Relaxed structures from a DFT study of an O vacancy in amorphous In-Ga-Zn oxide (In:Ga:Zn = 4:1:1)

They can include metastable forms and reference structures, such as a clean host or a free molecule. Learned potentials proposed many of the starting structures, and made any amorphous part.

A periodic cell (Ga12In48O101Zn12, charge +2), relaxed in r2SCAN:
173
Lattice="13.1555 0 0 0 13.1555 0 0 0 13.1555" pbc="T T T"
O 1.202 0.57 0.164
In 8.596 3.499 0.248
In 3.605 7.364 0.198
O 4.71 3.456 0.406
In 7.113 6.975 0.432
O 9.562 11.277 0.484
O 2.331 5.74 0.684
Ga 11.466 1.632 0.812
In 5.969 1.789 0.933
In 3.144 0.41 0.981
O 9.643 1.724 1.004
In 10.219 6.529 1.045
O 2.467 11.55 1.008
O 11.669 12.993 1.15
O 5.588 10.778 1.25
In 0.369 12.009 1.393
O 7.495 0.138 1.547
O 8.733 8.033 1.509
O 0.418 8.245 1.452
In 3.166 4.037 1.658
O 11.954 5.713 1.84
O 9.588 4.563 1.942
O 7.346 2.991 1.958
In 0.777 6.261 2.041
O 6.514 5.923 2.061
In 3.717 10.056 2.061
O 12.047 2.663 2.243
O 4.024 7.97 2.18
O 2.655 2.039 2.278
O 4.835 0.52 2.378
In 10.331 11.597 2.379
O 12.217 10.806 2.635
Ga 11.266 4.264 2.739
In 6.287 12.048 2.722
In 8.607 1.426 2.889
O 1.235 4.29 2.855
In 0.747 2.217 3.25
In 7.74 4.698 3.181
O 0.664 0.012 3.276
In 12.816 8.957 3.307
In 5.112 6.671 3.385
O 1.904 10.049 3.398
O 8.627 10.747 3.383
O 3.943 4.888 3.451
In 8.723 8.633 3.537
O 10.88 8.192 3.703
O 10.088 0.002 3.826
O 1.506 6.925 3.893
O 4.933 10.819 3.904
In 3.837 1.576 3.994
O 8.755 6.376 4.103
O 6.68 8.177 4.095
O 7.265 0.176 4.227
O 8.398 2.962 4.429
O 11.107 4.71 4.542
In 1.68 11.806 4.607
In 2.228 5.009 4.657
O 5.359 2.669 4.804
O 6.373 5.393 4.791
In 11.929 0.129 4.854
O 12.659 2.029 4.931
In 2.288 8.607 4.937
Ga 5.504 9.352 4.865
Zn 8.639 12.066 4.85
O 2.226 2.641 5.04
O 4.316 7.912 5.099
O 3.296 13.075 5.053
In 10.492 6.844 5.242
O 0.072 8.679 5.475
In 7.009 1.746 5.637
Zn 9.411 4.035 5.607
Ga 7.486 6.82 5.555
Ga 5.223 4.265 5.682
O 13.012 11.697 5.66
O 8.687 8.342 5.798
In 12.443 3.78 6
O 2.795 10.53 5.987
O 0.813 5.12 6.129
In 4.576 11.971 6.239
O 3.763 5.192 6.339
O 5.839 10.21 6.466
Ga 1.864 1.984 6.743
O 8.67 5.579 6.672
Zn 12.516 10.016 6.669
O 8.511 11.569 6.657
O 2.399 7.635 6.808
O 11.214 0.114 6.915
In 0.383 6.998 6.855
Ga 4.205 7.033 6.894
O 5.751 0.484 6.981
O 8.454 1.389 7.014
O 10.654 3.492 7.006
O 11.479 6.425 6.998
O 6.159 6.958 7.013
In 7.777 9.666 7.167
O 6.038 3.702 7.317
O 1.539 0.314 7.486
Zn 10.265 1.697 7.567
O 0.397 2.82 7.557
Zn 10.285 11.674 7.573
O 10.881 9.875 7.667
Zn 12.967 12.638 7.707
O 3.297 2.575 7.803
Ga 2.382 10.578 7.773
In 7.521 13.009 8.063
In 7.092 5.365 8.16
O 0.612 10.617 8.15
O 3.713 11.899 8.239
In 10.282 5.122 8.271
In 5.259 2.072 8.514
In 3.256 4.549 8.472
O 3.955 6.522 8.76
O 8.3 8.63 8.834
O 3.277 9.349 8.772
O 0.582 7.071 8.914
O 6.87 11.118 8.976
O 8.557 4.243 9.157
O 9.221 12.333 9.23
Ga 0.382 3.301 9.3
In 2.406 0.309 9.402
In 10.282 8.82 9.39
In 4.896 10.483 9.403
O 10.321 1.809 9.541
O 12.071 12.277 9.484
O 6.889 1.249 9.622
O 12.004 4.333 9.717
In 2.296 7.858 9.734
O 1.66 4.527 9.798
O 10.222 6.601 9.831
Ga 10.651 0.089 10.044
O 4.148 1.205 10.126
O 4.667 4.076 10.121
O 7.019 6.261 10.101
O 0.879 1.745 10.244
Zn 8.341 2.489 10.154
In 12.27 6.541 10.247
In 0.03 10.637 10.245
Zn 7.21 8.223 10.337
Ga 8.184 11.218 10.339
O 12.057 8.814 10.463
O 5.42 8.852 10.594
O 1.668 11.973 10.604
In 5.004 6.207 10.654
Zn 11.121 3.023 10.945
Zn 8.767 5.427 10.878
O 9.463 10.082 10.946
Zn 5.589 0.061 11.159
O 1.432 9.206 11.247
O 3.008 6.696 11.336
O 4.525 11.47 11.258
O 9.396 3.567 11.514
In 4.074 2.758 11.673
O 7.194 11.984 11.707
O 10.277 0.053 11.809
In 1.639 5.174 11.843
In 2.591 10.836 12.049
Ga 0.8 1.848 12.098
O 0.022 6.43 12.068
O 7.352 1.906 12.432
O 12.208 2.372 12.432
O 2.088 3.202 12.432
O 7.379 8.731 12.355
In 5.73 10.117 12.44
In 12.91 8.594 12.625
O 12.851 10.812 12.649
Zn 11.25 11.814 12.649
O 4.581 0.878 12.704
O 5.349 6.523 12.659
O 8.648 5.749 12.837
In 8.486 0.119 12.877
O 10.906 8.066 12.983
In 9.288 9.345 12.95
O 3.727 9.398 13.059

A periodic cell (Ga12In48O101Zn12, charge +2), relaxed in r2SCAN:
173
Lattice="13.1555 0 0 0 13.1555 0 0 0 13.1555" pbc="T T T"
O 1.214 0.583 0.148
In 3.629 7.392 0.183
In 8.625 3.507 0.254
O 4.713 3.475 0.382
In 7.127 7.014 0.437
O 9.544 11.314 0.531
O 2.35 5.764 0.681
Ga 11.461 1.636 0.81
In 5.989 1.812 0.894
In 3.159 0.436 0.954
O 9.646 1.741 1.019
In 10.228 6.546 1.033
O 2.475 11.576 1.014
O 11.676 13.002 1.149
O 5.605 10.799 1.253
In 0.373 12.03 1.379
O 7.472 0.169 1.518
O 8.75 8.056 1.523
O 0.422 8.258 1.453
In 3.179 4.054 1.654
O 7.346 3.022 1.934
O 9.59 4.593 1.946
O 11.956 5.743 1.863
In 0.788 6.277 2.034
O 6.523 5.956 2.062
In 3.725 10.073 2.056
O 12.049 2.679 2.24
O 4.037 7.985 2.173
O 2.65 2.058 2.262
O 4.831 0.553 2.359
In 10.36 11.623 2.403
O 12.238 10.809 2.622
Ga 11.269 4.278 2.737
In 6.267 12.09 2.715
O 1.244 4.31 2.845
In 8.6 1.443 2.875
In 0.746 2.236 3.247
In 7.745 4.726 3.179
O 0.654 0.034 3.278
In 12.83 8.967 3.316
In 5.12 6.697 3.387
O 1.903 10.056 3.398
O 8.671 10.754 3.412
O 3.954 4.907 3.455
In 8.738 8.651 3.56
O 10.887 8.223 3.748
O 10.09 0.036 3.834
O 1.502 6.946 3.893
O 4.923 10.838 3.89
In 3.826 1.585 3.981
O 8.755 6.417 4.125
O 6.696 8.207 4.111
O 7.265 0.198 4.21
O 8.381 2.985 4.416
O 11.091 4.714 4.543
In 2.228 5.027 4.649
In 1.664 11.818 4.599
O 5.355 2.686 4.765
O 6.377 5.419 4.796
Zn 8.641 12.093 4.85
In 11.928 0.164 4.87
O 12.668 2.061 4.943
In 2.294 8.625 4.942
Ga 5.503 9.38 4.853
O 2.224 2.663 5.029
O 3.287 13.084 5.04
O 4.326 7.93 5.098
In 10.51 6.83 5.242
O 0.076 8.693 5.491
In 6.991 1.764 5.63
Zn 9.397 4.021 5.619
Ga 5.206 4.278 5.646
Ga 7.483 6.842 5.579
O 12.993 11.707 5.656
O 8.66 8.352 5.89
In 12.428 3.815 6.012
O 2.78 10.548 5.986
O 0.824 5.133 6.129
O 3.768 5.217 6.332
In 4.556 11.998 6.254
O 5.814 10.232 6.458
Ga 1.833 2.012 6.73
O 8.663 5.572 6.687
Zn 12.502 10.03 6.676
O 8.494 11.604 6.655
O 2.407 7.651 6.808
O 11.197 0.13 6.922
In 0.392 7.011 6.857
Ga 4.213 7.054 6.897
O 5.73 0.519 6.968
O 8.433 1.428 7.018
O 10.64 3.495 7.017
O 11.495 6.388 6.99
O 6.168 6.977 7.043
In 7.742 9.721 7.178
O 6.027 3.69 7.279
O 1.502 0.345 7.475
Zn 10.246 1.705 7.595
O 0.378 2.854 7.561
Zn 10.267 11.682 7.566
O 10.869 9.879 7.684
Zn 12.942 12.651 7.722
O 3.271 2.608 7.783
Ga 2.356 10.596 7.769
In 7.072 5.323 8.147
In 7.508 13.058 8.084
O 0.59 10.642 8.161
O 3.662 11.935 8.234
In 10.263 5.127 8.281
In 5.221 2.086 8.497
In 3.228 4.577 8.455
O 3.951 6.538 8.761
O 3.26 9.375 8.77
O 0.593 7.066 8.914
O 6.754 11.259 8.951
O 8.274 9.148 9.101
O 8.536 4.248 9.19
O 9.197 12.301 9.22
Ga 0.365 3.326 9.304
In 2.371 0.332 9.392
In 4.85 10.54 9.418
In 10.327 8.906 9.469
O 12.053 12.289 9.5
O 6.836 1.272 9.646
O 10.269 1.792 9.564
O 11.973 4.352 9.716
In 2.293 7.883 9.746
O 1.652 4.54 9.805
O 10.198 6.676 9.793
Ga 10.602 0.062 10.062
O 4.105 1.235 10.108
O 4.668 4.089 10.096
O 7.024 6.309 10.057
O 0.849 1.767 10.241
In 12.262 6.551 10.237
Ga 8.186 11.053 10.238
Zn 8.297 2.491 10.25
In 0.038 10.673 10.273
Zn 7.16 8.218 10.383
O 12.122 8.806 10.47
In 5.001 6.194 10.643
O 5.401 8.92 10.611
O 1.665 12 10.617
Zn 11.113 2.996 10.939
Zn 8.765 5.455 10.879
Zn 5.624 0.084 11.104
O 9.654 10.24 11.054
O 3.016 6.707 11.334
O 1.455 9.229 11.265
O 4.51 11.532 11.271
O 9.419 3.616 11.529
In 4.06 2.766 11.653
O 7.221 11.893 11.654
O 10.29 0.105 11.838
In 1.638 5.192 11.848
Ga 0.792 1.866 12.096
O 0.015 6.437 12.062
In 2.604 10.864 12.059
O 7.41 8.765 12.349
O 7.401 1.899 12.384
O 12.207 2.398 12.441
O 2.086 3.217 12.425
In 5.76 10.188 12.43
O 5.377 6.555 12.634
In 12.922 8.607 12.626
O 12.843 10.826 12.641
Zn 11.215 11.798 12.632
O 4.612 0.896 12.678
O 8.651 5.784 12.831
In 8.468 0.058 12.85
O 10.915 8.08 12.978
In 9.309 9.381 12.977
O 3.75 9.428 13.064

A periodic cell (Ga12In48O101Zn12, charge +2), relaxed in HSE06:
173
Lattice="13.1555 0 0 0 13.1555 0 0 0 13.1555" pbc="T T T"
O 1.201 0.618 0.171
In 8.598 3.495 0.247
In 3.615 7.378 0.211
O 4.674 3.475 0.426
In 7.12 6.978 0.44
O 9.574 11.27 0.509
O 2.317 5.775 0.685
Ga 11.464 1.644 0.82
In 5.952 1.837 0.94
In 3.124 0.448 0.999
O 9.645 1.734 1.016
In 10.223 6.535 1.014
O 2.461 11.588 1.006
O 5.546 10.841 1.225
O 11.676 13.008 1.155
In 0.372 12.04 1.397
O 8.751 8.021 1.515
O 0.373 8.251 1.46
O 7.489 0.146 1.556
In 3.14 4.066 1.667
O 11.947 5.724 1.825
O 9.585 4.575 1.925
O 7.35 3.003 1.96
In 0.764 6.28 2.045
O 6.523 5.938 2.068
In 3.714 10.07 2.057
O 12.057 2.687 2.233
O 4.065 7.992 2.169
O 2.649 2.069 2.303
O 4.823 0.587 2.383
In 10.36 11.593 2.391
O 12.245 10.82 2.64
Ga 11.257 4.279 2.726
In 6.219 12.108 2.7
In 8.605 1.424 2.88
O 1.233 4.31 2.859
In 7.742 4.705 3.174
O 0.687 0.033 3.271
In 0.742 2.236 3.257
In 12.803 8.966 3.315
O 3.929 4.92 3.435
In 5.118 6.679 3.383
O 1.938 10.07 3.404
O 8.728 10.706 3.412
In 8.741 8.615 3.54
O 10.893 8.182 3.732
O 10.104 0.009 3.821
O 1.524 6.955 3.871
O 4.944 10.813 3.862
In 3.821 1.607 4.021
O 8.753 6.371 4.106
O 6.689 8.179 4.091
O 7.267 0.16 4.21
O 8.387 2.954 4.418
O 11.09 4.704 4.529
In 2.232 5.045 4.647
In 1.69 11.822 4.596
O 6.371 5.386 4.79
Ga 5.511 9.363 4.839
Zn 8.642 12.046 4.831
In 11.925 0.151 4.87
O 12.645 2.047 4.921
O 5.34 2.669 4.875
In 2.296 8.627 4.933
O 3.329 13.062 5.024
O 2.219 2.648 5.059
O 4.32 7.931 5.091
In 10.486 6.825 5.235
Ga 7.48 6.824 5.546
O 0.09 8.706 5.472
In 7.01 1.714 5.605
Zn 9.401 4.028 5.606
Ga 5.237 4.283 5.729
O 13.031 11.741 5.656
O 8.675 8.34 5.796
In 12.437 3.793 5.987
O 0.767 5.165 6.05
O 2.792 10.553 5.997
O 3.753 5.206 6.337
In 4.569 11.978 6.259
O 5.853 10.239 6.425
O 8.667 5.585 6.667
Zn 12.534 10.051 6.666
O 8.503 11.581 6.656
Ga 1.875 2.037 6.777
In 0.391 7.016 6.841
O 2.403 7.648 6.792
O 11.221 0.13 6.923
Ga 4.202 7.037 6.886
O 5.754 0.487 6.977
O 8.441 1.403 6.996
O 10.66 3.514 7.006
O 11.486 6.437 6.977
O 6.155 6.959 6.998
In 7.774 9.68 7.138
O 5.992 3.77 7.395
O 1.542 0.378 7.533
Zn 10.256 1.715 7.564
O 0.418 2.901 7.557
Zn 10.271 11.693 7.572
O 10.898 9.906 7.673
Zn 12.975 12.671 7.729
O 3.318 2.615 7.823
Ga 2.382 10.599 7.781
In 7.523 13.029 8.062
In 7.102 5.409 8.164
O 0.616 10.668 8.158
O 3.711 11.915 8.245
In 10.293 5.16 8.253
In 5.263 2.06 8.5
In 3.3 4.57 8.511
O 3.967 6.544 8.763
O 8.291 8.694 8.825
O 3.264 9.379 8.8
O 0.575 7.133 8.896
O 6.836 11.174 8.985
O 8.579 4.306 9.151
O 9.211 12.345 9.231
Ga 0.394 3.355 9.306
In 2.399 0.337 9.436
In 10.27 8.869 9.388
In 4.88 10.521 9.426
O 10.319 1.818 9.541
O 12.069 12.307 9.514
O 6.906 1.303 9.58
O 12.009 4.367 9.727
In 2.288 7.883 9.744
O 1.668 4.587 9.789
O 10.239 6.645 9.8
Ga 10.632 0.101 10.056
O 4.151 1.232 10.134
Zn 8.359 2.529 10.096
O 7.007 6.297 10.096
O 4.634 4.128 10.194
In 12.271 6.596 10.226
In 0.031 10.666 10.247
O 0.893 1.801 10.254
Zn 7.215 8.257 10.342
Ga 8.154 11.248 10.339
O 12.039 8.865 10.46
O 5.441 8.915 10.606
O 1.669 11.995 10.618
In 5.003 6.228 10.669
Zn 11.108 3.057 10.941
Zn 8.771 5.452 10.873
O 9.397 10.078 10.951
Zn 5.544 0.063 11.207
O 1.414 9.236 11.25
O 3.014 6.739 11.339
O 4.497 11.479 11.281
O 9.371 3.577 11.512
In 4.05 2.785 11.693
O 7.176 12.023 11.707
O 10.234 0.042 11.811
In 1.642 5.225 11.834
O 0.028 6.475 12.033
Ga 0.788 1.893 12.106
In 2.57 10.851 12.066
O 12.187 2.375 12.429
O 2.068 3.256 12.421
O 7.36 8.751 12.401
In 5.705 10.121 12.45
O 7.336 1.917 12.473
In 12.891 8.626 12.628
O 4.549 0.922 12.725
O 5.354 6.562 12.661
O 12.849 10.833 12.659
Zn 11.238 11.833 12.67
O 8.649 5.765 12.831
In 8.46 0.135 12.885
O 10.892 8.087 12.973
In 9.271 9.357 12.963
O 3.701 9.409 13.068

A periodic cell (Ga12In48O101Zn12, charge +2), relaxed in r2SCAN:
173
Lattice="13.1555 0 0 0 13.1555 0 0 0 13.1555" pbc="T T T"
O 1.253 0.555 0.08
In 3.616 7.313 0.099
O 4.807 3.496 0.345
In 8.681 3.58 0.323
In 7.151 6.95 0.363
O 2.381 5.655 0.612
O 9.585 11.255 0.592
Ga 11.511 1.561 0.777
O 2.53 11.482 0.8
In 6.009 1.811 0.908
In 3.136 0.397 1.002
O 9.696 1.748 1.066
In 10.351 6.679 1.238
O 11.738 12.941 1.182
O 0.612 8.205 1.315
O 5.486 10.862 1.348
In 0.468 11.962 1.258
O 8.711 8.06 1.467
O 7.452 0.165 1.586
O 12.064 5.544 1.621
In 3.324 4.104 1.675
In 3.652 9.949 1.881
O 7.382 3.021 1.96
In 0.84 6.216 1.956
O 9.611 4.657 2.062
O 6.574 5.965 2.062
O 3.782 7.875 2.105
O 2.771 2.154 2.208
O 12.132 2.589 2.197
O 4.811 0.545 2.396
In 10.514 11.511 2.461
Ga 11.348 4.189 2.625
O 12.417 10.722 2.566
In 6.199 12.142 2.82
O 1.192 0.011 2.943
In 8.615 1.441 2.925
O 1.281 4.312 2.869
In 0.845 2.182 3.162
In 7.744 4.737 3.213
O 11.121 7.838 3.235
In 13.022 8.852 3.21
In 5.147 6.838 3.306
O 6.313 8.64 3.367
O 2.093 10.082 3.366
O 3.988 5.03 3.47
In 8.393 8.616 3.457
O 8.981 10.601 3.587
O 1.423 7.045 3.836
O 10.088 13.149 3.825
In 3.833 1.589 3.995
O 7.333 0.256 4.256
O 8.757 6.634 4.298
O 8.387 3.025 4.446
O 11.157 4.598 4.448
O 5.414 11.091 4.461
In 1.689 11.874 4.542
In 2.23 5.081 4.633
O 5.395 2.727 4.682
O 6.415 5.491 4.781
O 12.753 1.948 4.861
In 10.795 6.683 4.883
In 2.416 8.664 4.928
Zn 8.6 12.032 4.85
O 2.235 2.681 5.004
In 11.744 0.213 5.055
Ga 5.791 9.341 5.052
O 3.254 0.022 5.171
O 4.49 7.94 5.18
O 0.045 8.747 5.42
O 12.955 11.772 5.486
Ga 5.239 4.305 5.599
In 6.982 1.81 5.687
Zn 9.431 3.989 5.651
O 7.567 8.613 5.656
Ga 7.489 6.703 5.83
In 12.509 3.708 5.931
O 0.732 5.19 6.008
O 2.7 10.583 5.972
O 3.759 5.144 6.322
In 4.595 11.982 6.255
Zn 12.504 10.129 6.57
Ga 1.918 1.918 6.674
O 2.403 7.582 6.697
O 8.448 11.612 6.697
O 8.628 5.495 6.762
O 11.407 6.497 6.838
In 0.345 7.067 6.764
Ga 4.212 6.987 6.891
O 5.566 10.084 6.922
O 5.779 0.506 7.017
O 8.484 1.42 7.017
O 10.726 3.51 6.99
O 11.192 0.163 7.082
O 6.099 3.568 7.185
O 6.107 6.676 7.186
In 7.618 9.816 7.384
O 1.498 0.295 7.471
O 0.47 2.83 7.483
O 10.858 9.907 7.583
Zn 10.233 11.688 7.624
Zn 10.211 1.795 7.718
O 3.3 2.512 7.795
Ga 2.313 10.691 7.765
Zn 12.942 12.701 7.857
O 0.524 10.72 8.111
In 7.541 13.072 8.116
In 10.281 5.17 8.223
O 3.694 11.934 8.244
In 7.059 5.117 8.31
In 3.272 4.509 8.444
In 5.261 2.068 8.535
O 3.841 6.527 8.728
O 0.53 7.068 8.817
O 8.39 8.552 8.762
O 3.088 9.425 8.82
O 6.924 11.144 9.087
Ga 0.397 3.29 9.231
O 8.643 4.137 9.209
In 4.924 10.329 9.202
In 10.344 8.844 9.338
O 9.238 12.377 9.289
In 2.439 0.324 9.357
O 10.323 1.824 9.649
O 12.07 12.289 9.596
O 6.878 1.233 9.695
O 12.024 4.325 9.658
O 1.664 4.523 9.739
In 2.232 7.82 9.689
O 10.254 6.602 9.793
O 4.788 4.04 9.968
Ga 10.667 0.113 10.131
O 4.151 1.201 10.146
O 0.856 1.722 10.16
O 7.113 6.199 10.161
In 12.29 6.507 10.21
Zn 7.319 8.19 10.298
O 5.452 8.634 10.319
In 0.059 10.648 10.266
Zn 8.321 2.467 10.392
O 12.095 8.802 10.419
Ga 8.232 11.268 10.427
In 5.048 6.427 10.537
O 1.716 11.969 10.554
Zn 8.857 5.429 10.927
O 9.496 10.071 10.938
Zn 11.182 3.075 10.959
Zn 5.58 0.029 11.125
O 4.665 11.37 11.12
O 1.459 9.187 11.236
O 3.016 6.672 11.279
In 4.155 2.778 11.633
O 9.494 3.62 11.604
In 1.669 5.124 11.792
O 7.24 11.975 11.822
O 10.279 0.033 11.89
In 2.729 10.784 11.89
Ga 0.845 1.819 12.017
O 0.08 6.417 11.997
O 2.15 3.155 12.305
O 7.367 8.789 12.306
O 7.47 1.951 12.425
O 12.251 2.317 12.403
In 5.829 10.23 12.498
O 5.386 6.5 12.596
In 12.954 8.578 12.574
O 12.841 10.799 12.574
O 4.634 0.862 12.718
Zn 11.233 11.759 12.693
O 8.761 5.797 12.89
O 3.898 9.343 12.917
In 9.311 9.353 12.949
In 8.522 0.134 12.977
O 10.963 8.125 13.03

A periodic cell (Ga12In48O101Zn12, charge +2), relaxed in HSE06:
173
Lattice="13.1555 0 0 0 13.1555 0 0 0 13.1555" pbc="T T T"
O 1.26 0.575 0.084
In 3.635 7.308 0.098
In 8.685 3.562 0.323
O 4.771 3.478 0.361
In 7.157 6.936 0.364
O 2.376 5.667 0.608
O 9.596 11.224 0.621
Ga 11.514 1.556 0.79
O 2.526 11.498 0.796
In 6.003 1.821 0.902
In 3.131 0.414 1.002
O 9.7 1.74 1.078
In 10.355 6.675 1.222
O 11.742 12.936 1.181
O 0.575 8.193 1.311
In 0.47 11.975 1.26
O 5.463 10.865 1.365
O 8.722 8.04 1.47
O 7.444 0.155 1.589
O 12.057 5.546 1.627
In 3.294 4.102 1.677
In 3.635 9.945 1.864
O 7.385 3.011 1.952
In 0.834 6.215 1.951
O 9.604 4.651 2.051
O 6.584 5.968 2.066
O 3.817 7.883 2.083
O 2.761 2.151 2.23
O 12.146 2.602 2.185
O 4.81 0.573 2.388
In 10.534 11.484 2.473
Ga 11.338 4.187 2.619
O 12.438 10.716 2.569
In 6.163 12.164 2.819
In 8.613 1.423 2.918
O 1.291 4.315 2.865
O 1.165 0.013 2.957
In 0.842 2.184 3.178
In 7.736 4.719 3.2
O 11.14 7.816 3.246
In 13.014 8.838 3.208
In 5.149 6.833 3.298
O 3.974 5.049 3.441
O 6.33 8.614 3.379
O 2.131 10.086 3.369
In 8.396 8.6 3.452
O 9.048 10.549 3.618
O 1.437 7.063 3.805
O 10.107 13.124 3.821
In 3.828 1.591 4.007
O 7.35 0.245 4.245
O 8.761 6.64 4.303
O 8.379 3.006 4.436
O 11.134 4.586 4.439
O 5.503 11.094 4.492
In 1.701 11.868 4.531
In 2.24 5.104 4.615
O 5.378 2.708 4.742
O 12.716 1.964 4.848
O 6.423 5.461 4.776
Zn 8.595 11.995 4.836
In 10.793 6.662 4.872
In 2.417 8.665 4.923
In 11.754 0.21 5.049
O 2.225 2.649 5.013
Ga 5.805 9.326 5.054
O 3.307 13.117 5.107
O 4.49 7.941 5.173
O 0.062 8.746 5.418
O 12.981 11.795 5.493
Zn 9.423 3.978 5.645
Ga 5.262 4.297 5.649
In 6.987 1.774 5.674
O 7.557 8.603 5.674
Ga 7.486 6.693 5.816
In 12.497 3.713 5.923
O 0.693 5.209 5.921
O 2.696 10.574 5.973
O 3.759 5.135 6.315
In 4.605 11.961 6.257
Zn 12.526 10.134 6.57
Ga 1.92 1.971 6.712
In 0.352 7.057 6.749
O 2.404 7.556 6.666
O 8.437 11.604 6.699
O 8.63 5.494 6.756
O 11.418 6.482 6.813
Ga 4.207 6.971 6.877
O 5.558 10.075 6.937
O 5.783 0.493 7.02
O 8.468 1.419 7.024
O 10.725 3.513 6.99
O 11.198 0.159 7.069
O 6.097 3.581 7.237
O 6.102 6.646 7.163
In 7.6 9.819 7.387
O 1.507 0.348 7.499
O 0.484 2.9 7.486
O 10.884 9.922 7.597
Zn 10.221 11.69 7.612
Zn 10.209 1.789 7.712
O 3.325 2.555 7.796
Ga 2.323 10.681 7.763
Zn 12.953 12.704 7.854
O 0.54 10.745 8.119
In 7.538 13.068 8.12
In 10.287 5.183 8.204
O 3.693 11.925 8.24
In 7.078 5.134 8.307
In 5.261 2.052 8.53
In 3.3 4.521 8.481
O 3.849 6.532 8.723
O 0.532 7.097 8.799
O 8.395 8.588 8.766
O 3.089 9.417 8.819
O 6.91 11.155 9.093
Ga 0.409 3.315 9.245
O 8.661 4.168 9.208
In 4.918 10.324 9.209
In 10.345 8.867 9.338
O 9.23 12.364 9.287
In 2.437 0.313 9.374
O 12.078 12.303 9.608
O 6.875 1.242 9.681
O 10.313 1.807 9.65
O 12.032 4.33 9.674
O 1.669 4.555 9.738
In 2.227 7.828 9.696
O 10.276 6.616 9.76
O 4.763 4.061 10.022
Ga 10.655 0.098 10.135
O 4.142 1.209 10.14
O 7.107 6.207 10.147
O 0.872 1.748 10.167
In 12.298 6.526 10.187
Zn 7.322 8.199 10.301
O 5.458 8.633 10.305
In 0.06 10.66 10.269
Zn 8.329 2.469 10.366
O 12.09 8.823 10.413
Ga 8.219 11.268 10.432
In 5.051 6.446 10.536
O 1.722 11.967 10.565
Zn 8.858 5.427 10.921
O 9.457 10.049 10.945
Zn 11.169 3.076 10.956
Zn 5.552 0.021 11.136
O 4.659 11.353 11.132
O 1.449 9.198 11.233
O 3.023 6.694 11.277
In 4.133 2.785 11.64
O 9.476 3.609 11.606
In 1.676 5.153 11.786
O 7.232 11.97 11.831
In 2.721 10.778 11.897
O 10.235 13.146 11.882
Ga 0.837 1.835 12.022
O 0.085 6.436 11.964
O 2.133 3.183 12.291
O 7.347 8.798 12.341
O 7.468 1.94 12.448
O 12.233 2.291 12.399
In 5.82 10.238 12.522
O 5.397 6.511 12.588
In 12.94 8.587 12.57
O 12.84 10.8 12.577
O 4.62 0.876 12.718
Zn 11.223 11.754 12.713
O 8.757 5.789 12.885
O 3.889 9.344 12.917
In 8.503 0.13 12.983
O 10.951 8.125 13.023
In 9.299 9.344 12.957
